Relaxed crystal structures

Fe3Ga2Te2 (C2/m), relaxed in r2SCAN:
{"group": "C2/m", "cell": {"a": 8.059, "b": 3.799, "c": 9.864, "beta": 112.54}, "sites": [["Fe", "2a", 0, 0, 0], ["Fe", "4i", 0.4945, 0, 0.1756], ["Ga", "4i", 0.2518, 0, 0.9095], ["Te", "4i", 0.2494, 0, 0.313]]}

Fe3Ga2Te2 (R-3m), no spin, relaxed in r2SCAN:
{"group": "R-3m", "cell": {"a": 4.05, "c": 25.608}, "sites": [["Fe", "3a", 0, 0, 0], ["Fe", "6c", 0, 0, 0.2691], ["Ga", "6c", 0, 0, 0.3632], ["Te", "6c", 0, 0, 0.1037]]}

Rh2FeGa (P4/mmm), relaxed in r2SCAN:
{"group": "P4/mmm", "cell": {"a": 4.228, "c": 2.988}, "sites": [["Fe", "1a", 0, 0, 0], ["Ga", "1c", 0.5, 0.5, 0], ["Rh", "2e", 0, 0.5, 0.5]]}

Rh2FeGa (P21), relaxed in r2SCAN:
{"group": "P2_1", "cell": {"a": 4.777, "b": 4.844, "c": 4.779, "beta": 89.64}, "sites": [["Rh", "2a", 0.1564, 0.14, 0.9022], ["Rh", "2a", 0.345, 0.8377, 0.3979], ["Fe", "2a", 0.8455, 0.8357, 0.5952], ["Ga", "2a", 0.6655, 0.1419, 0.1038]]}

Pt2FeGa (P21), relaxed in r2SCAN:
{"group": "P2_1", "cell": {"a": 4.929, "b": 4.911, "c": 4.843, "beta": 88.72}, "sites": [["Pt", "2a", 0.1638, 0.14, 0.9148], ["Pt", "2a", 0.3511, 0.8292, 0.3999], ["Fe", "2a", 0.8558, 0.8381, 0.585], ["Ga", "2a", 0.6657, 0.1409, 0.1019]]}
